Relaxed structures from a DFT study of In at the (10-12)[1-210] symmetric tilt grain boundary in hcp Ru

They can include metastable forms and reference structures, such as a clean host or a free molecule. Learned potentials proposed many of the starting structures, and made any amorphous part.

A periodic cell (1 In and 127 Ru atoms), relaxed in r2SCAN with the first 24 atoms held:
128
Lattice="5.4082 6.3328 0 -5.4082 6.3328 0 0 0 25.3881" pbc="T T T"
Ru 0 1.257 0
Ru -2.704 3.847 0
Ru 0 3.847 0
Ru 2.704 3.847 0
Ru -2.704 7.59 0
Ru 0 7.59 0
Ru 2.704 7.59 0
Ru 0 10.18 0
Ru -4.056 5.699 1.309
Ru -1.352 5.699 1.309
Ru 1.352 5.699 1.309
Ru 4.056 5.699 1.309
Ru -1.352 2.967 1.952
Ru 1.352 2.968 1.952
Ru -1.352 9.3 1.952
Ru 1.352 9.3 1.952
Ru -1.352 2.967 23.436
Ru 1.352 2.968 23.436
Ru -1.352 9.3 23.436
Ru 1.352 9.3 23.436
Ru -4.056 5.699 24.079
Ru -1.352 5.699 24.079
Ru 1.352 5.699 24.079
Ru 4.056 5.699 24.079
Ru 0.001 0.971 2.913
Ru -2.704 7.302 2.918
Ru 0 7.304 2.913
Ru 2.704 7.305 2.91
Ru -2.704 4.725 3.438
Ru 0.001 4.724 3.438
Ru 2.705 4.724 3.437
Ru 0.001 11.057 3.438
Ru -1.353 2.736 4.52
Ru 1.351 2.732 4.527
Ru -1.351 9.065 4.526
Ru 1.352 9.069 4.52
Ru -4.056 6.479 5.013
Ru -1.352 6.478 5.013
Ru 1.351 6.476 5.01
Ru 4.057 6.476 5.01
Ru -2.703 4.456 6.071
Ru -0.002 4.463 6.062
Ru 2.705 4.461 6.059
Ru 0.003 10.795 6.061
Ru 0 1.858 6.612
Ru -2.703 8.193 6.609
Ru 0.001 8.191 6.612
Ru 2.705 8.196 6.607
Ru 1.349 6.188 7.638
Ru 4.06 6.188 7.638
Ru -4.055 6.18 7.659
Ru -1.353 6.18 7.658
Ru 1.355 3.595 8.14
Ru -1.353 9.927 8.139
Ru -1.351 3.593 8.152
Ru 1.354 9.926 8.151
Ru 0.016 1.601 9.23
Ru -2.703 7.929 9.237
Ru -0.014 7.934 9.23
Ru 2.705 7.918 9.229
Ru 2.705 5.357 9.709
Ru -2.702 5.346 9.77
Ru 0.009 5.35 9.76
Ru -0.008 11.683 9.761
Ru 1.342 3.329 10.713
Ru -1.345 3.367 10.74
Ru -1.34 9.662 10.712
Ru 1.346 9.7 10.739
Ru 1.322 7.052 11.29
Ru 4.089 7.053 11.29
Ru -4.069 6.941 11.379
Ru -1.336 6.942 11.379
Ru 0.008 2.473 12.694
Ru -0.039 5.036 12.692
Ru -2.701 5.069 12.694
In 2.706 5.081 12.693
Ru -2.703 8.759 12.694
Ru -0.003 8.805 12.694
Ru 2.705 8.811 12.694
Ru 0.042 11.368 12.69
Ru -4.071 6.939 14.008
Ru -1.336 6.941 14.01
Ru 1.322 7.05 14.096
Ru 4.089 7.051 14.096
Ru -1.345 3.368 14.647
Ru 1.347 9.701 14.648
Ru 1.342 3.331 14.675
Ru -1.339 9.662 14.675
Ru -2.703 5.346 15.621
Ru 0.009 5.351 15.629
Ru -0.008 11.683 15.629
Ru 2.705 5.357 15.681
Ru -2.704 7.931 16.148
Ru 0.015 1.601 16.156
Ru -0.014 7.934 16.155
Ru 2.705 7.918 16.157
Ru -1.352 3.593 17.237
Ru 1.354 3.595 17.248
Ru -1.353 9.927 17.249
Ru 1.353 9.926 17.236
Ru -4.055 6.182 17.73
Ru -1.352 6.182 17.73
Ru 1.35 6.19 17.749
Ru 4.06 6.19 17.75
Ru 0 1.858 18.778
Ru -2.703 8.193 18.779
Ru 0.002 8.191 18.777
Ru 2.705 8.195 18.781
Ru -2.704 4.456 19.316
Ru -0.002 4.463 19.324
Ru 2.705 4.462 19.328
Ru 0.003 10.796 19.325
Ru -4.056 6.478 20.375
Ru -1.352 6.477 20.374
Ru 1.352 6.475 20.378
Ru 4.057 6.475 20.378
Ru -1.352 2.737 20.868
Ru 1.352 2.733 20.861
Ru -1.35 9.065 20.861
Ru 1.354 9.07 20.868
Ru -2.703 4.724 21.95
Ru 0.001 4.724 21.95
Ru 2.705 4.724 21.952
Ru 0.001 11.057 21.95
Ru 0 0.972 22.473
Ru -2.704 7.302 22.468
Ru 0 7.304 22.473
Ru 2.704 7.306 22.476

A periodic cell (1 In and 127 Ru atoms), relaxed in r2SCAN with the first 24 atoms held:
128
Lattice="5.4082 6.3328 0 -5.4082 6.3328 0 0 0 25.3881" pbc="T T T"
Ru 0 1.257 0
Ru -2.704 3.847 0
Ru 0 3.847 0
Ru 2.704 3.847 0
Ru -2.704 7.59 0
Ru 0 7.59 0
Ru 2.704 7.59 0
Ru 0 10.18 0
Ru -4.056 5.699 1.309
Ru -1.352 5.699 1.309
Ru 1.352 5.699 1.309
Ru 4.056 5.699 1.309
Ru -1.352 2.967 1.952
Ru 1.352 2.968 1.952
Ru -1.352 9.3 1.952
Ru 1.352 9.3 1.952
Ru -1.352 2.967 23.436
Ru 1.352 2.968 23.436
Ru -1.352 9.3 23.436
Ru 1.352 9.3 23.436
Ru -4.056 5.699 24.079
Ru -1.352 5.699 24.079
Ru 1.352 5.699 24.079
Ru 4.056 5.699 24.079
Ru -0.001 0.977 2.909
Ru -2.704 7.303 2.917
Ru 0.002 7.309 2.909
Ru 2.705 7.301 2.927
Ru -2.704 4.726 3.441
Ru 0.001 4.724 3.45
Ru 2.705 4.73 3.444
Ru 0 11.057 3.45
Ru -1.351 2.738 4.525
Ru 1.348 2.747 4.518
Ru -1.349 9.079 4.518
Ru 1.351 9.07 4.525
Ru -4.057 6.492 5.009
Ru -1.35 6.492 5.009
Ru 1.352 6.487 5.019
Ru 4.056 6.487 5.019
Ru -2.703 4.478 6.074
Ru -0.018 4.483 6.068
Ru 2.705 4.462 6.075
Ru 0.019 10.817 6.068
Ru 0.007 1.879 6.622
Ru -2.703 8.232 6.563
Ru -0.007 8.212 6.622
Ru 2.706 8.21 6.619
Ru -4.079 6.16 7.639
Ru -1.327 6.16 7.639
Ru 1.349 6.217 7.663
Ru 4.062 6.216 7.663
Ru 1.331 3.661 8.131
Ru -1.328 9.993 8.131
Ru -1.355 3.599 8.166
Ru 1.358 9.931 8.166
Ru -0.049 1.607 9.255
In -2.702 7.924 9.308
Ru 0.052 7.94 9.255
Ru 2.706 7.945 9.272
Ru -2.703 5.28 9.845
Ru -0.011 5.381 9.757
Ru 2.705 5.376 9.756
Ru 0.016 11.715 9.757
Ru -1.326 3.346 10.759
Ru 1.33 3.445 10.794
Ru 1.328 9.678 10.759
Ru -1.327 9.78 10.795
Ru 1.349 6.93 11.407
Ru 4.065 6.93 11.407
Ru -4.099 6.888 11.479
Ru -1.303 6.888 11.479
Ru 0.005 2.449 12.71
Ru 0.015 5.027 12.741
Ru -2.701 5.051 12.708
Ru -2.701 8.777 12.682
Ru 0.002 8.782 12.711
Ru 2.706 8.787 12.7
Ru -0.008 11.36 12.743
Ru 2.708 5.022 12.76
Ru 1.356 6.947 14.035
Ru 4.057 6.947 14.034
Ru -4.052 6.94 14.057
Ru -1.352 6.939 14.057
Ru -1.35 3.323 14.661
Ru 1.363 3.319 14.658
Ru -1.359 9.651 14.658
Ru 1.356 9.655 14.662
Ru -2.702 5.32 15.639
Ru 0.005 5.318 15.628
Ru 2.706 5.323 15.623
Ru -0.001 11.651 15.627
Ru -0.002 1.574 16.155
Ru -2.702 7.902 16.157
Ru 0.005 7.907 16.155
Ru 2.706 7.91 16.157
Ru -1.35 3.572 17.242
Ru 1.353 3.573 17.239
Ru -1.35 9.905 17.239
Ru 1.353 9.904 17.242
Ru -4.056 6.163 17.734
Ru -1.35 6.164 17.735
Ru 1.354 6.164 17.733
Ru 4.057 6.164 17.734
Ru 0.003 1.844 18.782
Ru -2.703 8.177 18.782
Ru 0.001 8.177 18.782
Ru 2.706 8.177 18.782
Ru -2.703 4.447 19.322
Ru 0.002 4.446 19.321
Ru 2.705 4.447 19.32
Ru 0 10.779 19.321
Ru -4.055 6.462 20.372
Ru -1.351 6.462 20.372
Ru 1.353 6.461 20.371
Ru 4.057 6.461 20.371
Ru -1.351 2.722 20.863
Ru 1.353 2.723 20.863
Ru -1.351 9.056 20.863
Ru 1.353 9.056 20.863
Ru -2.703 4.716 21.95
Ru 2.705 4.717 21.95
Ru 0.001 4.717 21.95
Ru 0.001 11.05 21.95
Ru 0.001 0.967 22.47
Ru -2.704 7.301 22.473
Ru 0 7.3 22.47
Ru 2.704 7.3 22.472

A periodic cell (1 In and 127 Ru atoms), relaxed in r2SCAN with the first 24 atoms held:
128
Lattice="5.4082 6.3328 0 -5.4082 6.3328 0 0 0 25.3881" pbc="T T T"
Ru 0 1.257 0
Ru -2.704 3.847 0
Ru 0 3.847 0
Ru 2.704 3.847 0
Ru -2.704 7.59 0
Ru 0 7.59 0
Ru 2.704 7.59 0
Ru 0 10.18 0
Ru -4.056 5.699 1.309
Ru -1.352 5.699 1.309
Ru 1.352 5.699 1.309
Ru 4.056 5.699 1.309
Ru -1.352 2.967 1.952
Ru 1.352 2.968 1.952
Ru -1.352 9.3 1.952
Ru 1.352 9.3 1.952
Ru -1.352 2.967 23.436
Ru 1.352 2.968 23.436
Ru -1.352 9.3 23.436
Ru 1.352 9.3 23.436
Ru -4.056 5.699 24.079
Ru -1.352 5.699 24.079
Ru 1.352 5.699 24.079
Ru 4.056 5.699 24.079
Ru 0 0.977 2.91
Ru -2.705 7.308 2.911
Ru 0.001 7.307 2.911
Ru 2.704 7.309 2.911
Ru -2.703 4.729 3.437
Ru 0 4.73 3.437
Ru 2.705 4.73 3.435
Ru 0 11.063 3.436
Ru -1.352 2.738 4.525
Ru 1.351 2.74 4.524
Ru -1.352 9.07 4.525
Ru 1.353 9.073 4.524
Ru -4.059 6.485 5.01
Ru -1.351 6.481 5.014
Ru 1.355 6.485 5.01
Ru 4.057 6.477 5.021
Ru -2.701 4.473 6.061
Ru -0.002 4.472 6.061
Ru 2.705 4.466 6.062
Ru 0.001 10.799 6.063
Ru 0.001 1.869 6.608
Ru -2.702 8.201 6.599
Ru 0 8.201 6.599
Ru 2.707 8.201 6.608
Ru -4.061 6.197 7.641
Ru -1.351 6.194 7.648
Ru 1.359 6.197 7.641
Ru 4.058 6.193 7.662
Ru -1.35 3.601 8.162
Ru 1.347 3.616 8.159
Ru -1.35 9.934 8.159
Ru 1.361 9.949 8.158
Ru -0.001 1.611 9.248
Ru 2.708 7.945 9.248
Ru -2.718 7.975 9.2
Ru 0.017 7.975 9.2
Ru -2.742 5.318 9.698
Ru 0.04 5.319 9.699
Ru 0.02 11.697 9.75
Ru 2.689 5.363 9.75
Ru 1.348 3.349 10.745
Ru -1.35 9.745 10.738
Ru 1.357 9.68 10.745
Ru -1.35 3.379 10.758
Ru -4.113 6.94 11.39
In -1.35 6.877 11.382
Ru 1.414 6.941 11.39
Ru 4.058 6.938 11.401
Ru 0.018 2.442 12.702
Ru 2.714 5.075 12.716
Ru -2.734 8.814 12.707
Ru 0.035 8.814 12.708
Ru 2.692 8.775 12.702
Ru -0.003 11.408 12.719
Ru -2.743 4.969 12.846
Ru 0.045 4.969 12.845
Ru -4.05 6.952 14.023
Ru 1.35 6.952 14.023
Ru 4.058 6.954 14.029
Ru -1.35 7.025 14.125
Ru -1.35 3.342 14.648
Ru 1.346 3.353 14.66
Ru -1.35 9.655 14.655
Ru 1.363 9.686 14.66
Ru -2.701 5.338 15.63
Ru 0 5.338 15.63
Ru 2.709 5.337 15.628
Ru 0 11.669 15.627
Ru 0.008 1.583 16.157
Ru -2.706 7.925 16.178
Ru 0.005 7.925 16.178
Ru 2.7 7.916 16.157
Ru -1.351 3.58 17.23
Ru 1.353 3.581 17.232
Ru -1.351 9.922 17.242
Ru 1.353 9.913 17.232
Ru -4.058 6.177 17.734
Ru -1.351 6.174 17.739
Ru 1.357 6.178 17.735
Ru 4.057 6.171 17.724
Ru 0 1.858 18.783
Ru -2.705 8.189 18.789
Ru 0.003 8.189 18.789
Ru 2.707 8.19 18.783
Ru -2.702 4.457 19.319
Ru -0.001 4.457 19.319
Ru 2.705 4.456 19.324
Ru 0.001 10.79 19.325
Ru -4.055 6.468 20.371
Ru -1.351 6.469 20.374
Ru 1.353 6.468 20.371
Ru 4.057 6.473 20.374
Ru -1.351 2.727 20.861
Ru 1.353 2.729 20.863
Ru -1.351 9.063 20.867
Ru 1.352 9.062 20.863
Ru -2.704 4.722 21.95
Ru 0.001 4.722 21.95
Ru 0.001 11.054 21.95
Ru 2.705 4.721 21.95
Ru 0 0.971 22.473
Ru -2.704 7.304 22.472
Ru 0 7.304 22.472
Ru 2.705 7.304 22.474

A periodic cell (1 In and 127 Ru atoms), relaxed in r2SCAN with the first 24 atoms held:
128
Lattice="5.4082 6.3328 0 -5.4082 6.3328 0 0 0 25.3881" pbc="T T T"
Ru 0 1.257 0
Ru -2.704 3.847 0
Ru 0 3.847 0
Ru 2.704 3.847 0
Ru -2.704 7.59 0
Ru 0 7.59 0
Ru 2.704 7.59 0
Ru 0 10.18 0
Ru -4.056 5.699 1.309
Ru -1.352 5.699 1.309
Ru 1.352 5.699 1.309
Ru 4.056 5.699 1.309
Ru -1.352 2.967 1.952
Ru 1.352 2.968 1.952
Ru -1.352 9.3 1.952
Ru 1.352 9.3 1.952
Ru -1.352 2.967 23.436
Ru 1.352 2.968 23.436
Ru -1.352 9.3 23.436
Ru 1.352 9.3 23.436
Ru -4.056 5.699 24.079
Ru -1.352 5.699 24.079
Ru 1.352 5.699 24.079
Ru 4.056 5.699 24.079
Ru 0.002 0.972 2.913
Ru -2.704 7.307 2.911
Ru -0.001 7.305 2.912
Ru 2.705 7.301 2.921
Ru -0.003 4.725 3.438
Ru 2.705 4.722 3.445
Ru 0.004 11.057 3.438
Ru -2.704 4.715 3.454
Ru -1.352 2.73 4.525
Ru 1.353 2.735 4.523
Ru -1.353 9.067 4.523
Ru 1.352 9.062 4.526
Ru -4.056 6.477 5.015
Ru -1.351 6.478 5.015
Ru 1.35 6.473 5.002
Ru 4.059 6.473 5.002
Ru -2.703 4.462 6.072
Ru -0.001 4.461 6.065
Ru 2.705 4.466 6.073
Ru 0.003 10.794 6.065
Ru 0.013 1.881 6.615
Ru -2.703 8.199 6.617
Ru -0.011 8.213 6.615
Ru 2.706 8.182 6.619
Ru 1.327 6.213 7.6
Ru 4.084 6.212 7.6
Ru -4.052 6.185 7.666
Ru -1.353 6.184 7.665
Ru 1.329 3.554 8.132
Ru -1.324 9.887 8.132
Ru -1.335 3.608 8.16
Ru 1.339 9.941 8.159
Ru 2.707 7.995 9.21
Ru -0.004 1.578 9.258
Ru -2.702 7.939 9.255
Ru 0.007 7.911 9.257
Ru -2.702 5.344 9.779
Ru -0.058 5.344 9.783
In 2.706 5.346 9.806
Ru 0.062 11.677 9.784
Ru -1.352 3.337 10.758
Ru 1.32 3.294 10.782
Ru -1.317 9.627 10.783
Ru 1.355 9.669 10.757
Ru -4.062 6.954 11.402
Ru -1.342 6.956 11.401
Ru 1.307 7.001 11.43
Ru 4.106 7.002 11.43
Ru -0.01 2.473 12.729
Ru -2.701 5.073 12.698
Ru 0.006 5.062 12.713
Ru -2.702 8.8 12.718
Ru 0.017 8.806 12.728
Ru 2.707 8.808 12.713
Ru 0 11.396 12.714
Ru 2.707 5.045 12.841
Ru -4.054 6.948 14.025
Ru -1.35 6.949 14.025
Ru 1.347 6.957 14.04
Ru 4.065 6.958 14.04
Ru 1.358 3.35 14.673
Ru -1.354 3.354 14.674
Ru -1.355 9.682 14.673
Ru 1.358 9.687 14.674
Ru 0 5.347 15.637
Ru 2.706 5.345 15.625
Ru -2.702 5.351 15.634
Ru 0.003 11.68 15.637
Ru -0.002 1.594 16.16
Ru -2.703 7.928 16.156
Ru 0.004 7.927 16.159
Ru 2.705 7.933 16.16
Ru -1.35 3.589 17.245
Ru 1.352 3.587 17.243
Ru -1.35 9.919 17.243
Ru 1.352 9.922 17.245
Ru -4.055 6.181 17.734
Ru -1.351 6.181 17.735
Ru 1.353 6.179 17.736
Ru 4.058 6.179 17.736
Ru 0.002 1.86 18.787
Ru -2.703 8.193 18.784
Ru 0.001 8.193 18.787
Ru 2.705 8.191 18.785
Ru -2.704 4.46 19.325
Ru 0.001 4.46 19.324
Ru 2.705 4.462 19.324
Ru 0 10.793 19.324
Ru -4.056 6.472 20.373
Ru -1.351 6.472 20.373
Ru 1.353 6.472 20.374
Ru 4.057 6.472 20.374
Ru -1.352 2.731 20.864
Ru 1.353 2.732 20.865
Ru -1.352 9.064 20.865
Ru 1.353 9.064 20.865
Ru -2.704 4.723 21.951
Ru 0.001 4.723 21.952
Ru 2.705 4.724 21.951
Ru 0 11.056 21.952
Ru 0.001 0.972 22.473
Ru -2.704 7.304 22.473
Ru 0 7.304 22.474
Ru 2.704 7.304 22.474

A periodic cell (1 In and 127 Ru atoms), relaxed in r2SCAN with the first 24 atoms held:
128
Lattice="5.4082 6.3328 0 -5.4082 6.3328 0 0 0 25.3881" pbc="T T T"
Ru 0 1.257 0
Ru -2.704 3.847 0
Ru 0 3.847 0
Ru 2.704 3.847 0
Ru -2.704 7.59 0
Ru 0 7.59 0
Ru 2.704 7.59 0
Ru 0 10.18 0
Ru -4.056 5.699 1.309
Ru -1.352 5.699 1.309
Ru 1.352 5.699 1.309
Ru 4.056 5.699 1.309
Ru -1.352 2.967 1.952
Ru 1.352 2.968 1.952
Ru -1.352 9.3 1.952
Ru 1.352 9.3 1.952
Ru -1.352 2.967 23.436
Ru 1.352 2.968 23.436
Ru -1.352 9.3 23.436
Ru 1.352 9.3 23.436
Ru -4.056 5.699 24.079
Ru -1.352 5.699 24.079
Ru 1.352 5.699 24.079
Ru 4.056 5.699 24.079
Ru 0 0.978 2.909
Ru -2.703 7.309 2.917
Ru -0.001 7.309 2.917
Ru 2.705 7.31 2.909
Ru -2.702 4.733 3.436
Ru -0.001 4.733 3.435
Ru 2.703 4.73 3.435
Ru 0.002 11.063 3.435
Ru -1.352 2.734 4.531
Ru 1.348 2.74 4.524
Ru -1.352 9.068 4.523
Ru 1.355 9.073 4.524
Ru -4.056 6.478 5.018
Ru -1.352 6.478 5.019
Ru 1.353 6.478 5.018
Ru 4.057 6.484 5.016
Ru 2.695 4.476 6.046
Ru 0.01 10.809 6.046
Ru -2.707 4.468 6.065
Ru 0.004 4.467 6.065
Ru 0 1.873 6.611
Ru -2.7 8.21 6.606
Ru -0.002 8.21 6.606
Ru 2.705 8.206 6.611
Ru -4.032 6.207 7.65
Ru -1.351 6.194 7.668
Ru 1.329 6.207 7.65
Ru 4.058 6.188 7.653
Ru -1.35 9.961 8.082
Ru -1.35 3.601 8.16
Ru 1.363 3.604 8.16
Ru 1.345 9.937 8.16
Ru 0.006 1.631 9.25
Ru -2.734 7.902 9.221
Ru 0.033 7.902 9.221
Ru 2.702 7.963 9.249
Ru 2.662 5.426 9.694
Ru 0.045 11.759 9.694
Ru -2.703 5.35 9.77
Ru 0.002 5.35 9.77
Ru 1.31 3.358 10.748
Ru 1.396 9.691 10.749
Ru -1.351 3.352 10.753
In -1.351 9.776 10.77
Ru -4.061 6.923 11.407
Ru -1.35 6.881 11.425
Ru 1.364 6.924 11.407
Ru 4.059 6.906 11.406
Ru 0.006 2.451 12.705
Ru -2.703 5.034 12.725
Ru 0.005 5.034 12.725
Ru -2.746 8.768 12.738
Ru 0.048 8.768 12.738
Ru 2.703 8.784 12.705
Ru 2.687 5.077 12.829
Ru 0.024 11.409 12.83
Ru -4.052 6.96 14.028
Ru -1.35 6.957 14.019
Ru 1.353 6.959 14.028
Ru 4.058 6.966 14.037
Ru -1.35 3.338 14.656
Ru 1.343 3.337 14.677
Ru -1.35 9.653 14.659
Ru 1.365 9.67 14.677
Ru -2.699 5.333 15.634
Ru -0.001 5.333 15.634
Ru 2.709 5.328 15.633
Ru -0.002 11.661 15.633
Ru 0 1.584 16.166
Ru -2.702 7.917 16.161
Ru 0.002 7.917 16.16
Ru 2.708 7.916 16.166
Ru -1.351 3.581 17.238
Ru 1.353 3.583 17.244
Ru -1.351 9.913 17.235
Ru 1.354 9.915 17.245
Ru -4.055 6.174 17.735
Ru -1.35 6.173 17.731
Ru 1.354 6.174 17.735
Ru 4.058 6.173 17.735
Ru 0.001 1.853 18.787
Ru -2.701 8.187 18.786
Ru 0.001 8.187 18.786
Ru 2.706 8.186 18.787
Ru -2.703 4.454 19.324
Ru 0.001 4.454 19.324
Ru 2.706 4.453 19.323
Ru 0 10.787 19.323
Ru -4.055 6.467 20.372
Ru -1.351 6.467 20.372
Ru 1.353 6.467 20.372
Ru 4.057 6.467 20.373
Ru -1.351 2.727 20.865
Ru 1.354 2.728 20.864
Ru -1.351 9.061 20.865
Ru 1.353 9.061 20.864
Ru -2.703 4.72 21.95
Ru 0.001 4.72 21.95
Ru 2.705 4.722 21.951
Ru 0.001 11.054 21.95
Ru 0.001 0.97 22.473
Ru -2.704 7.303 22.474
Ru 0 7.303 22.474
Ru 2.704 7.303 22.473

A periodic cell (1 In and 127 Ru atoms), relaxed in r2SCAN with the first 24 atoms held:
128
Lattice="5.4082 6.3328 0 -5.4082 6.3328 0 0 0 25.3881" pbc="T T T"
Ru 0 1.257 0
Ru -2.704 3.847 0
Ru 0 3.847 0
Ru 2.704 3.847 0
Ru -2.704 7.59 0
Ru 0 7.59 0
Ru 2.704 7.59 0
Ru 0 10.18 0
Ru -4.056 5.699 1.309
Ru -1.352 5.699 1.309
Ru 1.352 5.699 1.309
Ru 4.056 5.699 1.309
Ru -1.352 2.967 1.952
Ru 1.352 2.968 1.952
Ru -1.352 9.3 1.952
Ru 1.352 9.3 1.952
Ru -1.352 2.967 23.436
Ru 1.352 2.968 23.436
Ru -1.352 9.3 23.436
Ru 1.352 9.3 23.436
Ru -4.056 5.699 24.079
Ru -1.352 5.699 24.079
Ru 1.352 5.699 24.079
Ru 4.056 5.699 24.079
Ru 0.001 0.971 2.916
Ru -2.704 7.303 2.916
Ru 0 7.303 2.916
Ru 2.705 7.304 2.915
Ru -2.704 4.722 3.442
Ru 0.001 4.723 3.441
Ru 2.705 4.723 3.442
Ru 0 11.056 3.441
Ru -1.352 2.733 4.524
Ru 1.353 2.731 4.526
Ru -1.353 9.064 4.526
Ru 1.351 9.065 4.524
Ru -4.055 6.475 5.017
Ru -1.351 6.475 5.017
Ru 1.354 6.477 5.014
Ru 4.055 6.477 5.014
Ru -2.703 4.462 6.066
Ru 0 4.461 6.066
Ru 2.705 4.454 6.073
Ru 0.002 10.794 6.067
Ru -0.002 1.86 6.609
Ru -2.703 8.19 6.619
Ru 0.003 8.193 6.609
Ru 2.705 8.189 6.615
Ru -4.056 6.182 7.654
Ru -1.35 6.182 7.654
Ru 1.355 6.178 7.66
Ru 4.056 6.178 7.66
Ru -1.35 3.588 8.149
Ru 1.352 3.591 8.139
Ru -1.349 9.923 8.139
Ru 1.353 9.921 8.149
Ru 0.006 1.594 9.239
Ru -0.003 7.927 9.239
Ru 2.706 7.93 9.237
Ru -2.702 7.944 9.266
Ru 2.706 5.341 9.772
Ru -2.702 5.359 9.765
Ru -0.003 5.358 9.758
Ru 0.006 11.691 9.758
Ru -1.356 3.362 10.73
Ru 1.316 3.373 10.69
Ru -1.312 9.705 10.69
Ru 1.359 9.695 10.73
Ru -4.091 6.908 11.346
Ru -1.312 6.909 11.347
Ru 1.349 6.968 11.372
Ru 4.065 6.968 11.373
Ru -0.074 2.471 12.695
Ru 0.029 5.039 12.692
Ru -2.7 5.052 12.688
Ru 2.708 5.158 12.693
In -2.702 8.765 12.695
Ru 0.081 8.804 12.695
Ru 2.707 8.807 12.694
Ru -0.023 11.372 12.691
Ru -4.092 6.905 14.04
Ru -1.312 6.906 14.041
Ru 1.349 6.966 14.014
Ru 4.064 6.967 14.015
Ru -1.356 3.363 14.658
Ru 1.317 3.375 14.698
Ru -1.312 9.708 14.699
Ru 1.361 9.696 14.658
Ru 2.706 5.342 15.617
Ru -2.702 5.36 15.627
Ru -0.003 5.358 15.631
Ru 0.007 11.692 15.632
Ru 0.007 1.595 16.148
Ru -2.703 7.945 16.121
Ru -0.003 7.927 16.147
Ru 2.706 7.931 16.149
Ru -1.35 3.588 17.239
Ru 1.352 3.591 17.248
Ru -1.349 9.922 17.249
Ru 1.352 9.921 17.239
Ru -4.055 6.184 17.734
Ru -1.35 6.184 17.734
Ru 1.355 6.18 17.728
Ru 4.056 6.18 17.728
Ru -0.001 1.86 18.78
Ru -2.703 8.191 18.77
Ru 0.004 8.193 18.78
Ru 2.706 8.189 18.774
Ru -2.703 4.463 19.321
Ru 0 4.462 19.32
Ru 2.705 4.455 19.314
Ru 0.002 10.795 19.32
Ru -4.055 6.473 20.371
Ru -1.351 6.473 20.37
Ru 1.355 6.476 20.374
Ru 4.056 6.476 20.374
Ru -1.351 2.733 20.864
Ru 1.354 2.731 20.861
Ru -1.352 9.064 20.861
Ru 1.353 9.066 20.864
Ru -2.704 4.722 21.948
Ru 0.001 4.723 21.948
Ru 2.704 4.723 21.948
Ru 0.001 11.056 21.948
Ru 0.001 0.971 22.471
Ru -2.704 7.303 22.47
Ru 0 7.303 22.471
Ru 2.705 7.304 22.471

A slab (1 In and 128 Ru atoms), relaxed in r2SCAN with the first 24 atoms held:
129
Lattice="5.4082 6.3328 0 -5.4082 6.3328 0 0 0 37.48" pbc="T T F"
Ru -1.355 2.979 18.369
Ru 1.349 2.979 18.369
Ru -1.355 9.312 18.369
Ru 1.349 9.312 18.369
Ru -4.059 5.704 19.002
Ru -1.355 5.704 19.002
Ru 1.349 5.704 19.002
Ru 4.053 5.704 19.002
Ru -0.003 1.263 20.306
Ru -2.707 3.853 20.322
Ru -0.003 3.853 20.322
Ru 2.701 3.853 20.322
Ru -2.707 7.596 20.306
Ru -0.003 7.596 20.306
Ru 2.701 7.596 20.306
Ru -0.003 10.186 20.322
Ru -4.059 5.711 21.623
Ru -1.355 5.711 21.623
Ru 1.349 5.712 21.623
Ru 4.053 5.711 21.623
Ru -1.355 2.977 22.276
Ru 1.349 2.977 22.276
Ru -1.355 9.31 22.276
Ru 1.349 9.31 22.276
In 1.353 4.138 5.675
Ru -4.059 6.761 6.474
Ru -1.346 6.787 6.486
Ru 1.351 6.8 6.463
Ru 4.048 6.786 6.486
Ru -0.006 2.424 7.423
Ru -2.7 8.757 7.423
Ru 0.006 8.782 7.44
Ru 2.696 8.782 7.44
Ru -2.71 5.091 7.914
Ru -0.037 5.092 7.948
Ru 2.737 5.093 7.948
Ru 0.002 11.423 7.913
Ru -4.058 7.077 8.938
Ru 1.349 7.079 8.947
Ru -1.355 7.078 8.964
Ru 4.055 7.08 8.964
Ru -1.348 3.333 9.509
Ru 1.35 3.337 9.518
Ru -1.36 9.665 9.509
Ru 1.35 9.664 9.512
Ru -2.708 5.332 10.549
Ru 0 11.665 10.549
Ru -0.006 5.33 10.552
Ru 2.706 5.33 10.552
Ru 0 1.596 11.068
Ru -2.708 7.928 11.069
Ru 0.003 7.928 11.074
Ru 2.696 7.928 11.074
Ru -1.356 3.615 12.137
Ru 1.349 3.617 12.137
Ru -1.353 9.947 12.137
Ru 1.349 9.949 12.139
Ru -4.059 6.197 12.648
Ru -1.356 6.2 12.649
Ru 1.35 6.201 12.65
Ru 4.055 6.2 12.649
Ru -0.002 1.875 13.699
Ru -2.707 8.208 13.7
Ru -0.003 8.208 13.703
Ru 2.702 8.208 13.703
Ru -2.706 4.469 14.235
Ru -0.002 4.468 14.234
Ru 2.701 4.468 14.234
Ru -0.004 10.802 14.235
Ru -4.059 6.484 15.286
Ru -1.355 6.484 15.287
Ru 1.349 6.482 15.287
Ru 4.053 6.484 15.287
Ru -1.354 2.74 15.786
Ru 1.349 2.74 15.786
Ru -1.356 9.073 15.787
Ru 1.349 9.073 15.787
Ru -2.707 4.73 16.862
Ru -0.003 4.731 16.862
Ru 2.702 4.731 16.861
Ru -0.002 11.062 16.862
Ru -0.003 0.981 17.399
Ru -2.708 7.314 17.399
Ru -0.003 7.314 17.399
Ru 2.701 7.314 17.398
Ru -0.003 0.98 23.232
Ru -2.707 7.313 23.232
Ru -0.003 7.313 23.232
Ru 2.701 7.313 23.232
Ru -2.706 4.73 23.767
Ru -0.002 4.73 23.767
Ru 2.702 4.73 23.766
Ru -0.002 11.063 23.767
Ru -1.355 2.742 24.86
Ru 1.35 2.742 24.86
Ru -1.355 9.075 24.86
Ru 1.35 9.075 24.86
Ru -4.058 6.49 25.331
Ru -1.354 6.49 25.331
Ru 1.35 6.49 25.331
Ru 4.054 6.49 25.33
Ru -2.707 4.472 26.396
Ru -0.003 4.472 26.396
Ru 2.702 4.472 26.396
Ru -0.003 10.805 26.396
Ru -0.002 1.861 26.943
Ru -2.706 8.194 26.943
Ru -0.002 8.194 26.942
Ru 2.702 8.194 26.943
Ru -4.058 6.204 27.969
Ru -1.353 6.204 27.969
Ru 1.351 6.204 27.969
Ru 4.055 6.204 27.969
Ru -1.355 3.608 28.525
Ru 1.349 3.608 28.525
Ru -1.355 9.941 28.525
Ru 1.349 9.941 28.525
Ru -0.002 1.622 29.576
Ru -2.706 7.955 29.576
Ru -0.002 7.955 29.576
Ru 2.702 7.955 29.576
Ru -2.705 5.313 30.031
Ru -0.001 5.313 30.031
Ru 2.703 5.313 30.031
Ru -0.001 11.646 30.031
Ru -1.354 3.325 30.985
Ru 1.35 3.325 30.985
Ru -1.354 9.658 30.985
Ru 1.35 9.658 30.985
